Relaxed structures: R-3m PtCoO2(01-12) on I-42d AgInS2(101)

2 cells of PtCoO2(01-12) on 1 of AgInS2(101), with [2-1-10] along [010]; the film is strained by +4.4% and +2.9% in the plane and −2.6% along its normal. The learned potential PET-MAD placed the film on the substrate, for up to three pairs of terminations. DFT then relaxed up to 6 Å on each side of the interface, with the rest of the substrate held and the rest of the film rigid, and the same atoms of each slab alone.

The interface (10 Ag, 10 Co, 10 In, 20 O, 10 Pt and 20 S atoms), relaxed in r2SCAN+rVV10:
80
Lattice="5.8769 0 0 2.9384 6.3365 0 0 0 50.4" pbc="T T F"
S 1.857 1.02 7.221
Ag 3.044 5.902 7.836
Ag 6.168 2.361 8.574
S 7.204 4.72 8.953
In 2.853 0.431 9.36
S 4.291 2.314 10.163
In 2.939 4.29 10.809
S 4.428 6.169 11.372
Ag 5.877 1.772 12.089
S 7.406 3.697 12.74
Ag 5.877 5.621 13.391
S 4.408 1.238 14.095
In 2.938 3.134 14.693
S 4.348 5.059 15.344
In 5.877 0.647 15.995
S 1.469 2.544 16.592
Ag 5.877 4.497 17.296
S 4.468 0.085 17.947
Ag 2.938 2.01 18.598
S 4.408 3.963 19.302
In 2.938 5.86 19.9
S 1.409 1.448 20.55
In 5.877 3.373 21.201
S 7.346 5.27 21.799
Ag 2.938 0.886 22.503
S 4.468 2.811 23.154
Ag 2.938 4.735 23.805
S 1.469 0.352 24.509
In 5.877 2.248 25.106
S 7.286 4.173 25.757
In 5.877 6.098 26.408
S 4.448 1.611 27.052
Ag 3.037 3.639 27.634
S 4.506 5.548 28.384
Ag 5.707 0.899 29.179
S 7.218 2.959 29.48
In 5.959 4.912 30.311
In 2.982 2.494 31.188
S 4.335 0.433 31.268
S 4.119 4.57 31.938
O 2.547 2.078 33.244
O 5.601 2.061 33.247
Co 4.104 0.92 33.649
Co 1.106 0.918 33.709
Pt 5.612 4.001 33.749
Pt 2.509 4.062 33.807
O 5.568 6.049 34.119
O 8.448 6.067 34.161
O 1.127 1.366 35.518
O 4.061 1.366 35.494
Co 2.599 0.188 35.955
Co 5.527 0.194 35.975
Pt 4.059 3.339 36.009
Pt 6.984 3.355 35.984
O 4.063 5.342 36.434
O 6.994 5.35 36.432
O 2.591 0.663 37.788
O 5.53 0.664 37.798
Pt 2.592 2.654 38.251
Pt 5.531 2.654 38.251
Co 4.06 5.82 38.255
Co 6.999 5.82 38.255
O 2.592 4.655 38.714
O 5.53 4.655 38.714
O 4.061 6.301 40.066
O 6.999 6.301 40.066
Pt 1.123 1.965 40.484
Pt 4.061 1.965 40.484
Co 2.591 5.137 40.542
Co 5.529 5.137 40.542
O 4.061 3.968 40.965
O 7 3.968 40.965
O 2.592 5.585 42.405
O 5.53 5.585 42.405
Pt 2.591 1.292 42.711
Pt 5.529 1.292 42.711
Co 4.062 4.316 42.765
Co 7 4.316 42.765
O 2.591 3.213 43.188
O 5.529 3.213 43.188

The slab of I-42d AgInS2(101) alone (10 Ag, 10 In and 20 S atoms), relaxed in r2SCAN+rVV10:
40
Lattice="5.8769 0 0 2.9384 6.3365 0 0 0 38.4" pbc="T T F"
S 1.857 1.02 6.757
Ag 3.044 5.902 7.372
Ag 6.168 2.361 8.11
S 7.204 4.72 8.489
In 2.853 0.431 8.896
S 4.291 2.314 9.699
In 2.939 4.29 10.345
S 4.428 6.169 10.909
Ag 5.877 1.772 11.626
S 7.406 3.697 12.276
Ag 5.877 5.621 12.927
S 4.408 1.238 13.631
In 2.938 3.134 14.229
S 4.348 5.059 14.88
In 5.877 0.647 15.531
S 1.469 2.544 16.128
Ag 5.877 4.497 16.832
S 4.468 0.085 17.483
Ag 2.938 2.01 18.134
S 4.408 3.963 18.838
In 2.938 5.86 19.436
S 1.409 1.448 20.087
In 5.877 3.373 20.737
S 7.346 5.27 21.335
Ag 2.938 0.886 22.039
S 4.468 2.811 22.69
Ag 2.938 4.735 23.341
S 1.469 0.352 24.045
In 5.877 2.248 24.642
S 7.286 4.173 25.293
In 5.877 6.098 25.944
S 4.381 1.677 26.531
Ag 2.948 3.66 27.31
S 4.497 5.569 27.913
Ag 5.649 0.948 28.605
S 7.166 2.996 29.131
In 5.878 5.008 29.931
In 3.3 2.596 30.435
S 4.402 0.466 30.735
S 4.267 4.399 31.643

The strained slab of R-3m PtCoO2(01-12) alone (10 Co, 20 O and 10 Pt atoms), relaxed in r2SCAN+rVV10:
40
Lattice="5.8769 0 0 2.9384 6.3365 0 0 0 23.04" pbc="T T F"
O 2.581 2.135 6.548
O 5.519 2.135 6.548
Co 1.112 1.042 6.993
Co 4.05 1.042 6.993
Pt 2.583 4.056 7.04
Pt 5.521 4.056 7.04
O 5.519 6.107 7.375
O 8.458 6.108 7.375
O 1.112 1.385 8.801
O 4.051 1.385 8.801
Co 2.581 0.203 9.221
Co 5.52 0.203 9.221
Pt 4.052 3.365 9.28
Pt 6.99 3.365 9.28
O 4.05 5.36 9.701
O 6.989 5.36 9.701
O 2.582 0.673 11.061
O 5.52 0.673 11.061
Pt 2.583 2.666 11.518
Pt 5.521 2.666 11.518
Co 4.051 5.832 11.522
Co 6.989 5.832 11.522
O 2.583 4.667 11.981
O 5.521 4.667 11.981
O 4.051 6.312 13.334
O 6.99 6.312 13.334
Pt 1.113 1.977 13.75
Pt 4.051 1.977 13.75
Co 2.582 5.148 13.809
Co 5.52 5.148 13.809
O 4.052 3.98 14.232
O 6.99 3.98 14.232
O 5.521 5.597 15.672
O 8.459 5.597 15.672
Pt 2.581 1.304 15.978
Pt 5.52 1.304 15.978
Co 4.052 4.328 16.032
Co 6.991 4.328 16.032
O 2.581 3.224 16.455
O 5.52 3.224 16.455

The interface (10 Ag, 10 Co, 10 In, 20 O, 10 Pt and 20 S atoms), relaxed in r2SCAN+rVV10:
80
Lattice="5.8769 0 0 2.9384 6.3365 0 0 0 50.4" pbc="T T F"
S 7.22 4.84 7.125
S 4.412 2.443 8.03
In 3.316 0.31 8.328
In 2.949 4.234 8.843
S 4.25 6.24 9.638
Ag 5.675 1.953 10.148
S 7.44 3.68 10.859
Ag 5.897 5.591 11.478
S 4.408 1.238 12.23
In 2.938 3.134 12.828
S 4.348 5.059 13.478
In 5.877 0.647 14.129
S 1.469 2.544 14.727
Ag 5.877 4.497 15.431
S 4.468 0.085 16.082
Ag 2.938 2.01 16.733
S 4.408 3.963 17.437
In 2.938 5.86 18.034
S 1.409 1.448 18.685
In 5.877 3.373 19.336
S 7.346 5.27 19.934
Ag 2.938 0.886 20.638
S 4.468 2.811 21.288
Ag 2.938 4.735 21.939
S 1.469 0.352 22.643
In 5.877 2.248 23.241
S 7.286 4.173 23.892
In 5.877 6.098 24.543
S 4.408 1.659 25.14
Ag 2.938 3.611 25.844
S 4.468 5.536 26.495
Ag 5.781 1.04 27.198
S 1.419 3.015 27.799
In 5.867 4.947 28.435
S 4.379 0.468 29.224
In 2.906 2.448 29.708
S 4.199 4.5 30.229
Ag 5.81 2.989 31.175
Ag 8.198 6.28 31.583
S 1.792 1.526 31.699
O 3.59 3.63 33.356
O 6.491 3.661 33.412
Co 2.091 2.473 33.737
Co 5.028 2.54 33.837
Pt 3.567 5.554 33.881
Pt 6.538 5.596 33.855
O 3.573 1.286 34.224
O 0.625 1.272 34.259
O 2.112 2.91 35.613
O 5.041 2.909 35.645
Co 3.57 1.73 36.06
Co 6.518 1.732 36.067
Pt 5.048 4.896 36.099
Pt 7.983 4.879 36.12
O 5.045 0.547 36.545
O 2.107 0.551 36.537
O 3.575 2.201 37.901
O 6.517 2.202 37.906
Co 2.107 1.022 38.362
Co 5.046 1.022 38.362
Pt 3.578 4.192 38.359
Pt 6.516 4.192 38.359
O 3.578 6.193 38.821
O 6.516 6.193 38.821
O 2.108 1.502 40.174
O 5.046 1.502 40.174
Co 0.638 0.338 40.65
Co 3.576 0.338 40.65
Pt 2.108 3.503 40.591
Pt 5.046 3.503 40.591
O 5.046 5.506 41.073
O 7.985 5.506 41.073
O 0.639 0.787 42.513
O 3.577 0.787 42.513
Pt 3.576 2.83 42.819
Pt 6.515 2.83 42.819
Co 5.048 5.854 42.873
Co 7.986 5.854 42.873
O 3.576 4.751 43.296
O 6.515 4.751 43.296

The slab of I-42d AgInS2(101) alone (10 Ag, 10 In and 20 S atoms), relaxed in r2SCAN+rVV10:
40
Lattice="5.8769 0 0 2.9384 6.3365 0 0 0 38.4" pbc="T T F"
S 7.22 4.84 6.757
S 4.412 2.443 7.662
In 3.316 0.31 7.959
In 2.949 4.234 8.475
S 4.25 6.24 9.269
Ag 5.675 1.953 9.779
S 7.44 3.68 10.49
Ag 5.897 5.591 11.109
S 4.408 1.238 11.862
In 2.938 3.134 12.459
S 4.348 5.059 13.11
In 5.877 0.647 13.761
S 1.469 2.544 14.358
Ag 5.877 4.497 15.063
S 4.468 0.085 15.713
Ag 2.938 2.01 16.364
S 4.408 3.963 17.068
In 2.938 5.86 17.666
S 1.409 1.448 18.317
In 5.877 3.373 18.968
S 7.346 5.27 19.565
Ag 2.938 0.886 20.269
S 4.468 2.811 20.92
Ag 2.938 4.735 21.571
S 1.469 0.352 22.275
In 5.877 2.248 22.873
S 7.286 4.173 23.523
In 5.877 6.098 24.174
S 4.408 1.659 24.772
Ag 2.938 3.611 25.476
S 4.468 5.536 26.127
Ag 5.87 1.117 26.786
S 1.483 3.063 27.491
In 5.871 4.938 28.063
S 4.283 0.581 28.705
In 2.842 2.465 29.502
S 4.265 4.503 29.92
Ag 0.286 0.528 30.288
Ag 5.979 3.307 31.035
S 1.858 1.861 31.643
